Relaxed structures: amorphous SiO2/HfO2 with an oxide layer of 75% Ba and 25% In

Each slab has the added oxide between SiO2 below and HfO2 above. Learned potentials melted, quenched and relaxed it. DFT then relaxed only its middle, for up to 12 steps.

A slab (Ba6Hf24In2O105Si24), relaxed in r2SCAN:
161
Lattice="10.5 0 0 0 10.5 0 0 0 30" pbc="T T F"
O 4.816 9.271 5.456
O 5.303 1.534 5.582
O 2.946 6.941 5.679
O 7.318 10.379 5.667
O 1.127 8.597 5.77
O 5.71 4.229 5.883
Si 5.718 0.02 6.029
O 1.994 0.681 6.099
O 0.053 6.23 6.246
O 5.503 6.865 6.164
Si 4.252 7.87 6.171
O 3.381 3.003 6.43
O 7.854 5.862 6.381
Si 1.434 7.113 6.365
O 9.991 10.393 6.373
O 0.699 2.908 6.539
Si 5.011 2.874 6.464
Si 1.025 9.971 6.598
Si 8.499 0.38 6.679
O 8.59 2.023 6.657
Si 6.28 5.552 6.67
Si 2.096 2.129 6.855
Si 9.253 5.872 7.214
Si 9.8 2.844 7.386
O 3.852 8.416 7.638
O 5.594 0.103 7.652
O 9.397 4.352 7.753
O 5.571 2.79 8.008
O 1.685 7.072 7.984
O 1.512 9.627 8.128
O 8.112 10.235 8.122
O 6.005 5.307 8.271
O 2.183 1.842 8.46
O 9.069 6.907 8.477
Si 2.499 8.381 8.52
O 10.091 1.973 8.723
Si 6.66 10.375 8.834
Si 5.738 3.947 9.147
O 5.977 9.188 9.677
O 6.894 1.092 9.856
Si 9.04 7.333 10.063
O 2.832 8.287 10.085
Ba 3.655 1.443 10.234
Si 0.065 2.174 10.218
O 7.037 3.598 10.164
O 4.551 3.948 10.175
O 9.752 8.801 10.236
O 1.092 3.394 10.505
O 7.533 7.433 10.691
O 0.495 0.701 10.806
Si 7.586 2.215 10.807
O 9.159 2.403 11.029
Si 6.234 8.325 11.018
O 2.631 5.821 11.084
O 9.742 6.274 11.061
Si 3.324 7.275 11.266
O 4.987 7.287 11.274
Si 10.211 9.875 11.364
Si 1.889 4.415 11.568
O 6.469 9.396 12.238
O 8.909 10.322 12.249
O 3.01 0.138 12.261
O 6.988 1.64 12.261
O 2.919 3.479 12.327
O 0.706 9.198 12.428
Ba 5.412 4.182 12.645
O 0.669 4.809 12.58
Si 9.713 5.588 12.553
O 2.936 7.927 12.688
Si 7.407 0.118 12.845
O 8.473 4.568 12.873
Si 2.288 9.425 12.948
Ba 1.372 2.15 13.883
O 9.685 6.526 13.891
O 7.462 0.098 14.441
O 2.045 9.68 14.51
O 4.497 3.377 14.822
In 8.985 4.644 14.977
Ba 9.956 8.801 15.088
O 0.066 3.569 15.507
O 5.009 0.873 15.937
O 2.645 1.732 16.04
Si 4.191 2.323 15.979
O 7.51 4.861 16.314
In 3.017 10.105 16.314
Hf 6.937 0.443 16.472
Ba 5.32 6.195 16.552
O 7.732 2.112 16.882
O 1.145 9.296 16.897
O 4.318 8.606 16.981
O 8.091 9.357 16.955
O 4.45 3.047 17.405
Ba 1.124 3.701 17.789
Hf 7.93 3.795 18.117
O 9.437 5.165 18.427
O 6.218 10.478 18.544
O 3.305 5.158 18.62
O 2.973 10.435 18.607
O 6.3 5.153 18.672
O 6.408 7.885 18.691
Hf 1.015 9.163 18.794
O 9.844 10.427 18.802
O 10.022 7.841 18.966
Hf 4.58 8.914 18.952
Hf 8.192 9.058 18.981
O 9.26 2.658 19.178
Hf 4.814 3.812 19.176
O 2.531 7.903 19.243
O 6.624 2.76 19.387
O 1.304 2.184 19.921
Hf 9.658 6.145 20.138
Hf 9.993 1.264 20.231
Hf 2.954 6.249 20.249
Hf 2.793 0.981 20.306
Hf 6.195 1.059 20.262
O 4.361 2.226 20.319
Hf 6.446 6.475 20.279
O 4.656 7.48 20.417
O 8.118 7.607 20.487
O 8.009 0.025 20.63
O 1.062 5.456 20.622
O 1.141 10.199 20.738
O 4.619 10.209 20.712
O 4.639 5.016 20.829
O 8.034 5.061 20.776
O 2.836 0.998 22.394
O 6.332 0.994 22.395
O 9.836 0.993 22.4
O 2.838 6.247 22.402
O 6.333 6.244 22.404
O 9.833 6.243 22.404
O 2.83 3.721 22.596
O 6.332 3.72 22.596
O 9.836 3.716 22.595
O 2.832 8.972 22.599
O 6.334 8.966 22.594
O 9.833 8.968 22.591
Hf 1.083 4.832 22.889
Hf 4.582 4.834 22.889
Hf 8.085 4.833 22.887
Hf 1.082 10.084 22.881
Hf 4.585 10.081 22.882
Hf 8.083 10.082 22.881
Hf 2.833 2.244 23.981
Hf 6.331 2.246 23.979
Hf 9.834 2.247 23.982
Hf 2.833 7.497 23.986
Hf 6.334 7.495 23.986
Hf 9.834 7.5 23.983
O 1.091 0.951 24.354
O 4.585 0.951 24.354
O 8.076 0.955 24.351
O 1.081 3.391 24.414
O 4.579 3.392 24.41
O 8.085 3.393 24.407
O 1.089 6.204 24.358
O 4.584 6.201 24.364
O 8.085 6.203 24.36
O 1.079 8.645 24.408
O 4.585 8.641 24.407
O 8.084 8.645 24.407

A slab (Ba6Hf24In2O105Si24), relaxed in r2SCAN:
161
Lattice="10.5 0 0 0 10.5 0 0 0 29" pbc="T T F"
O 3.835 1.949 5.014
O 5.42 7.312 5.012
O 4.566 9.791 5.096
O 7.179 9.641 5.174
O 4.214 4.76 5.261
O 2.009 0.063 5.447
O 0.617 8.298 5.504
O 9.753 10.49 5.505
O 0.619 5.64 5.64
O 2.869 7.014 5.551
Si 5.799 8.831 5.579
Si 3.579 0.453 5.657
Si 4.319 6.324 5.756
O 7.817 1.751 5.863
Si 3.627 3.347 5.859
Si 8.202 0.136 5.986
O 2.006 3.444 6.037
Si 0.658 9.84 6.002
O 9.778 3.491 6.148
Si 1.352 7.005 6.1
Si 0.667 4.243 6.47
Si 8.435 2.931 6.848
O 3.978 0.544 7.235
O 5.976 8.555 7.172
O 4.425 3.103 7.255
O 7.401 4.099 7.371
O 4.625 6.351 7.359
O 0.725 9.852 7.611
O 8.092 10.269 7.58
O 1.272 7.04 7.733
Si 4.677 1.736 8.094
O 0.771 4.534 8.068
O 8.822 2.155 8.214
Si 5.634 7.336 8.185
O 6.238 1.427 8.418
Si 7.788 0.97 8.629
O 6.863 6.361 8.634
Si 7.205 4.759 8.889
Si 1.162 5.904 8.866
O 2.693 9.468 9.124
Si 1.121 9.98 9.159
O 3.848 1.892 9.445
O 1.076 1.106 9.474
O 5.013 8.114 9.494
O 8.551 4.553 9.762
O 2.485 5.829 9.789
O 6.147 4.028 9.925
O 10.458 6.096 9.935
O 8.132 0.422 10.087
Si 3.767 8.962 10.17
O 0.299 9.175 10.222
O 0.477 3.518 10.576
Si 9.884 4.729 10.637
Si 0.89 1.954 10.828
Si 3.876 1.406 10.962
O 4.26 10.302 11.021
O 3.172 7.905 11.244
Si 2.715 6.309 11.339
Si 6.324 3.359 11.44
Si 8.51 1.077 11.538
O 7.703 2.497 11.549
O 2.389 1.802 11.592
O 10.133 1.369 11.684
O 5.031 2.32 11.688
Ba 9.51 8.293 12.041
O 3.788 5.486 12.142
O 9.645 5.086 12.219
O 1.338 6.402 12.22
O 8.1 0.065 12.671
O 6.375 4.384 12.67
Ba 5.173 7.5 12.999
Si 0.476 5.421 13.233
O 1.198 4.118 13.795
O 7.65 7.161 13.821
Ba 3.751 3.412 13.932
O 3.48 8.973 14.154
In 7.317 5.178 14.377
O 10.471 6.363 14.429
O 5.074 1.069 14.734
Ba 7.575 1.039 15.02
O 5.323 5.558 15.017
O 9.031 9.201 14.983
Si 7.793 8.187 15.137
O 6.338 8.979 15.218
Ba 1.099 8.549 15.464
Hf 4.434 9.926 15.464
O 8.146 3.921 15.72
O 2.743 0.182 16.32
Ba 0.216 4.374 16.259
O 8.023 7.187 16.405
O 3.177 4.217 16.695
Hf 4.413 5.814 16.716
O 3.482 7.56 16.745
In 7.653 4.038 17.843
O 6.209 2.659 17.897
O 6.08 5.854 18.001
O 1.326 2.283 18.124
O 1.081 6.278 18.055
Hf 2.457 0.509 18.212
O 6.635 9.009 18.166
O 1.224 9.254 18.184
O 9.341 3.039 18.431
Hf 7.693 7.344 18.37
Hf 2.759 3.749 18.688
O 8.819 5.574 18.678
O 3.507 5.742 18.667
Hf 2.702 7.7 18.688
O 3.82 9.611 18.725
O 3.771 1.931 18.803
O 9.364 7.879 19.418
O 9.404 0.498 19.608
Hf 10.468 2.182 19.688
Hf 5.547 2.404 19.716
Hf 0.009 6.033 19.651
Hf 5.51 9.219 19.752
Hf 0.027 9.449 19.836
Hf 5.168 5.738 19.916
O 4.141 3.954 20.142
O 1.151 4.15 20.069
O 4.184 7.582 20.072
O 1.451 0.553 20.212
O 6.655 4.135 20.249
O 6.672 7.415 20.248
O 6.257 0.567 20.258
O 1.338 7.598 20.299
O 0.179 2.318 21.917
O 5.425 2.333 21.916
O 0.183 5.821 21.918
O 5.428 5.823 21.916
O 0.176 9.326 21.911
O 5.427 9.321 21.908
O 2.704 2.328 22.115
O 7.953 2.327 22.11
O 2.706 5.825 22.111
O 7.958 5.821 22.105
O 2.704 9.326 22.104
O 7.95 9.323 22.115
Hf 1.588 0.575 22.397
Hf 6.841 0.575 22.397
Hf 1.591 4.076 22.403
Hf 6.837 4.076 22.4
Hf 1.591 7.576 22.395
Hf 6.84 7.57 22.397
Hf 4.175 2.327 23.501
Hf 9.425 2.322 23.499
Hf 4.176 5.826 23.501
Hf 9.424 5.821 23.498
Hf 4.174 9.325 23.492
Hf 9.427 9.322 23.496
O 0.218 0.57 23.871
O 3.027 0.574 23.923
O 5.467 0.577 23.864
O 8.278 0.576 23.924
O 0.217 4.071 23.873
O 3.027 4.079 23.932
O 5.468 4.078 23.875
O 8.276 4.076 23.927
O 0.218 7.577 23.865
O 3.027 7.579 23.922
O 5.468 7.576 23.868
O 8.278 7.568 23.924

A slab (Ba6Hf24In2O105Si24), relaxed in r2SCAN:
161
Lattice="10.5 0 0 0 10.5 0 0 0 30" pbc="T T F"
O 3.696 0.195 5.448
O 1.957 2.213 5.486
O 0.95 10.071 5.535
O 6.264 9.827 5.648
O 7.103 7.134 5.822
O 8.821 9.131 5.831
Si 2.177 0.62 5.908
O 6.562 4.452 5.916
O 9.173 5.46 5.912
O 1.336 4.87 6.002
O 0.394 7.495 6.163
Si 5.102 0.3 6.305
O 3.919 3.954 6.261
Si 7.304 8.705 6.276
Si 10.387 9.056 6.319
O 5.554 1.892 6.424
Si 2.313 3.588 6.352
Si 7.601 5.665 6.359
Si 0.138 5.901 6.513
Si 5.445 3.518 6.719
O 2.238 0.575 7.517
O 4.855 10.169 7.789
O 2.057 3.175 7.9
O 6.982 8.707 7.89
O 10.259 9.547 7.862
O 7.612 5.646 7.981
O 0.058 5.784 8.127
O 5.776 3.847 8.309
Si 1.889 1.726 8.584
O 4.657 7.613 8.694
Si 5.565 8.991 8.655
O 0.335 1.472 8.981
Si 6.919 4.729 9.113
Si 10.296 10.442 9.19
O 8.752 0.225 9.653
Si 10.294 5.661 9.701
O 2.831 1.605 9.878
O 10.146 4.049 10.005
Si 4.714 6.608 10.017
O 7.644 3.737 10.142
O 3.522 5.521 10.146
O 6.102 5.8 10.052
O 5.864 9.461 10.148
O 9.064 6.508 10.194
O 0.587 9.729 10.422
O 1.068 6.056 10.68
Si 8.2 0.851 11.021
O 6.589 1.274 11.082
Si 8.987 3.694 11.069
Si 2.342 5.228 11.226
Si 2.669 2.111 11.42
O 2.064 3.639 11.415
O 4.606 7.525 11.352
Si 6.227 10.223 11.496
O 9.094 2.073 11.55
O 2.745 9.325 11.849
Si 1.303 10.05 11.857
O 7.83 9.989 11.966
O 1.443 1.165 12.064
O 3.956 1.937 12.273
O 9.057 4.488 12.442
Si 4.065 8.61 12.411
Ba 9.075 7.2 12.459
O 2.638 5.784 12.726
O 5.235 9.748 12.656
O 0.368 9.437 13.019
Ba 5.545 2.975 13.703
O 5.145 5.477 13.735
O 3.911 7.836 13.809
Si 3.721 6.186 13.879
Ba 10.31 2.795 14.017
Si 0.392 9.401 14.727
O 7.839 2.468 14.856
O 10.061 7.995 14.948
O 10.101 0.228 15.235
O 1.941 9.519 15.159
O 3.194 5.931 15.378
O 8.215 5.033 15.7
O 0.566 4.529 16.015
Si 7.761 3.507 16.095
Ba 5.947 6.303 16.125
O 4.751 0.773 16.367
In 9.747 6.362 16.365
Ba 7.872 10.463 16.354
In 3.339 9.726 16.603
O 3.346 3.422 16.703
O 6.22 3.563 16.671
Hf 2.196 5.102 16.907
O 8.141 7.805 17.121
O 8.74 2.856 17.221
O 1.084 6.932 17.211
O 4.51 8.145 17.22
Hf 4.689 2.304 17.631
Ba 0.977 1.917 17.666
O 1.914 9.605 18.254
O 9.385 0.585 18.601
O 9.468 5.915 18.618
O 3.271 1.337 18.682
O 3.063 6.309 18.658
O 6.455 1.496 18.762
O 1.812 4.152 18.817
O 6.284 6.57 18.924
Hf 1.348 7.747 18.968
Hf 8.368 2.33 19.101
Hf 8.199 7.501 19.064
Hf 4.528 7.691 19.147
O 4.913 9.589 19.458
O 4.677 3.99 19.636
O 10.077 8.388 19.657
O 10.099 3.092 19.801
O 7.66 9.23 19.976
O 7.728 3.939 20.078
Hf 2.922 10.463 20.126
Hf 2.893 4.944 20.186
O 2.842 8.391 20.205
Hf 6.247 0.22 20.336
Hf 9.754 4.939 20.31
Hf 9.668 10.221 20.342
Hf 6.18 5.101 20.372
O 1.016 0.57 20.687
O 1.045 6.077 20.697
O 8.12 1.118 20.874
O 4.517 6.318 20.87
O 8.078 6.311 20.857
O 4.504 1.06 20.958
O 2.776 5.04 22.488
O 6.278 5.039 22.485
O 9.773 5.038 22.487
O 2.768 10.289 22.488
O 6.273 10.289 22.488
O 9.772 10.289 22.489
O 2.777 2.317 22.688
O 6.279 2.318 22.685
O 9.776 2.317 22.686
O 2.776 7.568 22.682
O 6.275 7.567 22.68
O 9.776 7.567 22.682
Hf 1.025 1.205 22.974
Hf 4.528 1.207 22.972
Hf 8.026 1.204 22.974
Hf 1.026 6.456 22.969
Hf 4.525 6.455 22.968
Hf 8.025 6.455 22.967
Hf 2.777 3.791 24.074
Hf 6.279 3.794 24.072
Hf 9.776 3.791 24.074
Hf 2.774 9.043 24.073
Hf 6.274 9.04 24.071
Hf 9.774 9.041 24.072
O 1.027 5.086 24.443
O 4.528 5.087 24.441
O 8.026 5.09 24.445
O 1.023 10.337 24.446
O 4.523 10.338 24.444
O 8.024 10.338 24.449
O 1.025 2.645 24.502
O 4.529 2.647 24.499
O 8.027 2.648 24.499
O 1.025 7.896 24.494
O 4.526 7.895 24.495
O 8.023 7.897 24.491

A slab (Ba6Hf24In2O105Si24), relaxed in r2SCAN:
161
Lattice="10.5 0 0 0 10.5 0 0 0 30" pbc="T T F"
O 8.274 3.358 5.469
O 6.327 1.685 5.55
O 5.627 4.313 5.785
O 10.084 5.055 5.878
O 4.597 10.316 5.91
O 1.891 0.118 6.009
Si 6.782 3.162 6.041
O 0.167 2.249 6.184
Si 9.652 3.538 6.325
O 1.067 7.062 6.331
O 9.786 10.264 6.31
O 9.02 7.674 6.351
O 7.184 9.766 6.413
Si 5.993 0.391 6.478
O 3.303 5.57 6.626
O 3.271 8.268 6.55
Si 3.222 9.884 6.631
Si 0.534 0.724 6.713
Si 10.114 6.482 6.689
Si 8.67 9.215 6.841
Si 2.508 6.942 7.043
Si 4.653 4.762 7.05
O 6.888 3.154 7.669
O 4.352 3.371 7.887
O 9.363 3.619 7.908
O 5.704 0.952 8.002
O 5.41 5.811 8.016
O 3.261 10.345 8.183
O 0.81 0.624 8.342
O 9.987 6.098 8.281
Si 5.638 2.513 8.475
O 8.748 9.251 8.463
O 2.224 7.022 8.635
Si 9.175 4.836 8.947
O 6.569 7.898 8.96
Si 2.168 0.381 9.232
O 7.698 5.417 9.211
Si 6.348 6.304 9.216
O 2.179 4.498 9.264
O 2.742 1.883 9.698
Si 7.717 8.894 9.674
Si 2.032 6.005 9.885
O 6.115 2.396 9.995
O 7.267 10.376 10.243
Si 2.747 3.357 10.291
O 9.42 4.029 10.316
O 1.957 10.043 10.561
O 5.776 6.104 10.73
O 4.192 3.931 10.767
O 0.733 5.826 10.897
O 3.248 6.384 10.904
O 8.444 8.078 10.859
Si 6.708 1.233 10.995
Si 4.458 5.396 11.459
O 8.048 2.084 11.641
O 1.808 3.484 11.633
Si 8.638 3.621 11.682
O 5.591 0.876 12.051
Si 0.787 4.653 12.096
Ba 10.257 10.108 12.079
O 7.577 4.65 12.297
In 7.689 6.747 12.304
Ba 3.673 9.316 12.393
O 9.983 3.787 12.641
O 4.532 5.348 13.015
O 6.297 8.106 12.987
O 1.168 8.228 13.28
O 1.252 5.497 13.404
O 9.385 6.715 13.57
O 8.132 10.053 13.579
Si 0.468 6.932 13.885
Si 6.825 9.255 14.01
Ba 5.694 2.343 14.171
O 1.13 0.669 14.367
O 5.448 10.102 14.486
Ba 9.024 4.406 15.221
Ba 3.44 5.662 15.232
O 6.157 4.865 15.347
Si 1.633 1.632 15.532
O 3.208 2.173 15.467
O 0.719 6.763 15.51
O 7.133 8.601 15.531
O 0.567 2.853 15.9
Ba 9.56 9.985 15.851
O 7.86 1.91 16.007
O 3.991 8.086 16.358
Hf 5.524 9.306 16.428
Si 6.111 4.712 16.915
O 1.579 1 17.112
O 5.423 3.234 17.295
O 5.623 0.615 17.45
O 9.341 7.809 17.37
In 3.728 1.994 17.546
Hf 0.487 6.712 17.532
O 7.568 4.401 17.601
O 10.24 4.803 17.622
Hf 7.195 2.203 17.768
O 5.262 5.787 17.779
Hf 0.535 2.746 18.012
O 2.39 6.081 17.962
O 2.364 3.47 18.201
O 1.844 8.623 18.264
O 8.822 10.159 18.297
Hf 3.659 7.699 18.422
O 5.533 8.669 18.372
O 9.053 2.564 18.703
O 3.655 0.808 19.214
Hf 8.86 8.154 19.266
Hf 9.012 4.84 19.433
O 0.587 1.249 19.518
O 7.58 6.459 19.532
O 10.218 6.584 19.485
O 7.034 1.206 19.626
Hf 1.918 10.185 19.57
Hf 5.553 10.296 19.597
Hf 2.438 4.888 19.669
Hf 5.794 5.441 19.794
Hf 9.1 0.717 19.859
O 0.419 3.99 20.04
O 3.95 6.404 19.96
O 3.704 9.054 20.131
O 4.045 3.889 20.157
O 7.206 3.979 20.166
O 7.319 9.159 20.217
O 0.016 9.263 20.155
O 2.046 5.09 21.78
O 5.547 5.094 21.781
O 9.038 5.095 21.782
O 2.046 10.339 21.775
O 5.547 10.343 21.776
O 9.037 10.343 21.776
O 2.049 2.564 21.97
O 5.551 2.566 21.976
O 9.049 2.567 21.974
O 2.048 7.813 21.972
O 5.549 7.815 21.977
O 9.047 7.816 21.974
Hf 0.299 3.679 22.262
Hf 3.799 3.679 22.262
Hf 7.298 3.684 22.265
Hf 0.299 8.927 22.258
Hf 3.8 8.928 22.259
Hf 7.298 8.933 22.262
Hf 2.049 1.092 23.358
Hf 5.55 1.093 23.362
Hf 9.048 1.094 23.36
Hf 2.049 6.342 23.362
Hf 5.55 6.343 23.366
Hf 9.047 6.345 23.365
O 0.297 5.049 23.733
O 3.799 5.048 23.735
O 7.296 5.05 23.743
O 0.296 10.298 23.728
O 3.798 10.297 23.73
O 7.297 10.299 23.738
O 0.3 2.239 23.787
O 3.798 2.238 23.788
O 7.3 2.241 23.788
O 0.299 7.49 23.788
O 3.798 7.49 23.789
O 7.3 7.492 23.79

A slab (Ba6Hf24In2O105Si24), relaxed in r2SCAN:
161
Lattice="10.5 0 0 0 10.5 0 0 0 30" pbc="T T F"
O 10.432 10.447 5.319
O 2.629 0.649 5.42
O 0.204 5.222 5.417
O 7.85 9.579 5.443
O 2.8 4.302 5.537
O 0.784 2.546 5.598
O 5.471 4.987 5.649
O 8.093 5.905 5.608
O 6.049 7.687 5.802
O 9.876 7.841 5.771
O 5.212 10.276 5.816
Si 1.084 0.961 5.901
Si 1.238 4.073 5.998
Si 9.383 9.387 6.012
O 4.524 2.376 6.133
Si 6.55 6.152 6.115
Si 9.622 6.257 6.118
Si 4.257 4.004 6.232
Si 6.425 9.243 6.2
Si 4.026 0.804 6.289
O 1.032 0.646 7.489
O 1.184 4.244 7.61
O 9.28 9.691 7.618
O 6.723 6.075 7.71
O 9.85 6.064 7.737
O 3.598 0.367 7.822
O 4.113 4.438 7.79
O 6.734 9.429 7.802
Si 2.177 0.593 8.611
Si 0.467 5.274 8.63
Si 8.024 10.09 8.566
O 7.815 1.216 8.656
O 5.628 2.714 8.936
Si 4.719 3.979 9.193
O 1.775 6.082 9.181
Si 5.87 6.469 9.158
O 2.177 1.992 9.384
O 4.268 6.962 9.392
Si 7.03 2.227 9.619
O 1.808 9.997 9.69
O 8.012 3.483 9.767
O 10.261 4.725 9.932
O 5.742 5.021 9.883
O 8.434 9.633 10.042
O 6.858 7.339 10.079
O 3.596 3.811 10.313
Si 2.851 6.643 10.262
Si 2.76 2.518 10.778
Si 8.973 4.282 10.765
O 2.037 7.873 10.902
O 6.731 1.615 11.074
Si 1.641 9.374 11.16
O 3.906 1.598 11.443
O 8.124 5.455 11.443
Si 8.973 9.421 11.544
O 3.099 5.812 11.65
Si 7.378 6.903 11.593
O 0.101 9.606 11.696
O 1.591 2.757 11.815
O 9.542 3.389 11.959
O 8.582 7.929 11.989
O 2.677 9.985 12.24
Si 6.834 0.883 12.546
O 8.197 10.453 12.532
Si 3.919 0.484 12.642
O 5.473 10.39 12.6
O 6.226 6.731 12.652
Si 0.455 3.406 12.779
Ba 5.633 4.157 12.77
O 0.956 4.955 13.089
Si 2.462 5.694 13.194
O 6.848 1.978 13.678
O 3.44 4.621 13.947
O 2.473 7.146 13.876
O 3.598 1.081 14.054
O 0.14 2.576 14.08
Ba 5.343 8.113 14.74
Ba 0.732 0.216 14.904
O 2.934 9.541 15.677
O 4.781 2.656 15.936
Ba 10.354 4.312 15.892
Hf 3.549 4.243 16.048
O 7.221 7.292 15.975
In 2.159 7.585 15.965
Hf 3.904 0.807 16.11
O 2.142 2.313 16.137
O 1.932 5.546 16.107
O 5.094 5.473 16.313
O 0.28 8.474 16.418
Ba 7.123 2.311 16.452
O 5.646 10.433 16.516
In 9.076 7.433 16.878
O 8.496 5.448 17.299
O 8.179 0.255 17.681
Hf 6.451 6.129 17.658
O 0.675 0.347 17.877
O 5.323 7.939 17.921
O 10.187 2.638 18.031
O 2.925 3.939 18.022
O 2.645 7.925 18.048
O 3.31 0.899 18.122
Hf 1.688 2.18 18.097
Hf 6.433 9.691 18.338
O 7.76 8.02 18.432
O 6.586 4.07 18.516
Hf 1.05 9.025 18.652
O 10.314 7.387 18.879
Hf 9.367 0.908 19.041
O 5.905 1.229 19.031
O 4.917 5.913 19.298
Hf 3.981 7.733 19.517
Ba 9.773 4.62 19.671
Hf 3.58 4.528 19.785
O 4.936 9.534 19.794
O 10.109 9.751 19.936
Hf 4.021 0.779 19.979
Hf 6.465 2.918 20.041
O 8.349 2.23 20.146
O 1.956 2.599 20.092
O 2.453 6.144 20.142
Hf 8.862 8.071 20.122
O 2.365 9.633 20.143
O 7.584 9.736 20.231
O 4.434 2.75 20.393
O 8.069 6.279 20.516
O 5.87 4.423 21.722
O 5.756 7.857 21.652
O 0.658 4.455 21.837
O 0.489 7.798 21.797
O 0.683 0.847 21.938
O 5.884 0.957 21.948
O 3.073 7.923 21.891
O 3.09 0.805 22.037
O 3.15 4.461 21.951
Hf 2.25 2.669 22.178
O 8.345 4.162 22.241
Hf 2.043 6.123 22.197
Hf 7.076 9.618 22.184
Hf 1.961 9.619 22.261
Hf 7.286 5.988 22.368
O 8.321 8.014 22.412
O 8.396 0.529 22.836
Hf 7.197 2.467 23.326
Hf 4.56 7.896 23.306
Hf 9.924 4.347 23.424
Hf 4.679 4.597 23.46
Hf 9.982 7.689 23.462
Hf 4.612 0.71 23.558
Hf 10.157 1.01 23.557
O 3.836 2.674 23.629
O 0.92 2.673 23.704
O 5.908 6.426 23.742
O 0.73 6.099 23.766
O 3.416 6.214 23.795
O 5.855 9.433 23.754
O 8.79 6.039 23.885
O 0.328 9.584 23.91
O 3.305 9.556 23.867
O 6.368 3.952 24.246
O 9.007 2.619 24.266
O 6.137 1.4 24.566

A slab (Ba6Hf24In2O105Si24), relaxed in r2SCAN:
161
Lattice="10.5 0 0 0 10.5 0 0 0 30" pbc="T T F"
O 8.019 7.15 5.458
O 6.321 9.27 5.564
O 5.318 6.712 5.71
O 8.17 0.663 5.914
O 4.869 4.063 5.851
Si 6.573 7.713 6.036
O 5.598 1.404 6.086
O 0.346 6.641 6.106
O 3.066 2.214 6.264
Si 6.651 0.181 6.351
O 2.818 5.676 6.357
O 0.367 1.914 6.502
Si 4.449 5.534 6.451
Si 9.285 6.987 6.497
Si 4.62 2.615 6.583
O 8.524 3.012 6.683
Si 9.27 1.555 6.779
O 1.88 10.378 6.829
Si 1.857 1.486 7.061
Si 1.638 6.504 7.107
O 9.398 8.479 7.149
O 8.886 5.684 7.379
O 2.342 7.92 7.427
O 6.735 7.722 7.656
Si 8.494 4.187 7.795
O 6.513 10.289 7.949
O 4.791 5.529 8.046
O 9.37 0.597 8.102
Si 1.972 9.331 8.062
O 4.869 2.918 8.185
Si 9.541 9.507 8.405
O 7.057 4.287 8.496
O 2.27 1.735 8.649
O 1.124 5.967 8.574
O 9.59 3.572 8.823
Si 5.484 4.293 8.841
Si 6.81 8.898 8.766
O 0.569 9.319 8.899
O 3.149 9.835 9.054
O 8.341 9.055 9.416
Si 2.925 0.762 9.803
O 5.891 8.331 9.914
Si 1.017 6.335 10.152
O 4.36 1.36 10.3
O 5.171 4.005 10.416
Si 9.628 4.146 10.417
O 9.981 5.721 10.447
O 2.054 5.284 10.836
O 1.073 7.734 10.798
O 1.969 0.589 11.07
Si 4.457 2.719 11.165
O 0.289 3.354 11.283
O 8.306 4.117 11.415
Si 6.006 7.819 11.443
O 2.942 3.049 11.576
O 6.848 6.378 11.626
Si 1.718 4.033 11.758
O 4.453 7.65 11.804
Ba 9.389 8.182 12.015
O 6.809 8.933 12.234
Si 7.608 5.194 12.483
O 10.41 10.348 12.536
Si 1.502 0.091 12.551
O 5.196 2.395 12.569
O 2.277 9.163 12.843
Si 3.566 8.201 13.028
O 1.585 4.491 13.332
O 6.649 4.322 13.438
O 2.825 6.832 13.507
O 8.608 5.816 13.619
Ba 9.632 1.941 13.692
O 1.782 1.086 13.78
Si 5.398 3.387 13.834
O 4.143 4.463 13.978
Si 2.768 5.346 14.133
O 4.477 8.946 14.119
In 6.517 9.528 14.207
O 7.566 0.794 14.316
O 8.221 8.404 14.62
O 5.581 2.636 15.239
Hf 8.103 6.745 15.489
Ba 1.332 8.325 15.537
O 2.389 5.646 15.641
Ba 3.601 0.758 15.68
O 6.219 6.867 16.115
In 7.276 1.203 16.304
O 9.847 7.073 16.35
O 5.972 9.959 16.286
Ba 0.297 4.426 16.409
O 8.987 2.421 16.588
O 2.425 2.88 16.735
Ba 4.574 4.547 16.785
O 3.48 8.666 17.11
Hf 5.58 8.29 17.429
O 8.322 5.736 17.93
O 7.671 8.353 18.188
O 0.733 8.685 18.213
O 7.88 0.645 18.261
O 0.726 0.914 18.331
O 3.975 1.179 18.265
O 1.046 6.194 18.31
O 4.338 6.656 18.404
Hf 9.501 7.423 18.482
Hf 9.391 2.035 18.642
Hf 2.287 2.287 18.596
Hf 2.532 7.701 18.657
O 0.446 3.464 18.837
O 5.821 4.257 19.047
O 5.585 9.167 19.283
O 2.881 4.033 19.505
O 8.4 3.31 19.683
Hf 7.627 5.051 19.694
Hf 7.557 9.918 19.779
Hf 4.293 0.106 19.913
Hf 0.995 5.052 19.927
O 2.645 9.179 19.936
Hf 0.677 10.086 19.873
Hf 4.47 5.349 19.971
O 9.431 8.928 19.966
O 9.619 6.128 20.22
O 6.095 0.868 20.436
O 9.589 0.933 20.366
O 2.46 1.157 20.416
O 2.561 6.41 20.406
O 6.153 6.355 20.479
O 0.811 5.091 22.042
O 4.306 5.093 22.044
O 7.815 5.095 22.044
O 0.806 10.342 22.036
O 4.316 10.344 22.038
O 7.81 10.345 22.037
O 0.815 2.371 22.225
O 4.309 2.372 22.23
O 7.812 2.371 22.23
O 0.812 7.617 22.234
O 4.311 7.619 22.232
O 7.809 7.62 22.233
Hf 2.561 1.253 22.515
Hf 6.06 1.254 22.518
Hf 9.562 1.252 22.517
Hf 2.561 6.5 22.527
Hf 6.06 6.503 22.524
Hf 9.56 6.501 22.527
Hf 0.813 3.835 23.623
Hf 4.31 3.836 23.625
Hf 7.814 3.836 23.623
Hf 0.811 9.086 23.621
Hf 4.312 9.088 23.621
Hf 7.811 9.091 23.622
O 2.56 2.683 24.05
O 6.06 2.689 24.046
O 9.564 2.686 24.043
O 2.556 5.127 24
O 6.061 5.13 23.995
O 9.565 5.129 24.001
O 6.059 7.94 24.05
O 9.559 7.939 24.049
O 2.558 10.377 23.983
O 6.063 10.383 23.993
O 9.56 10.381 23.992
O 2.563 7.937 24.053
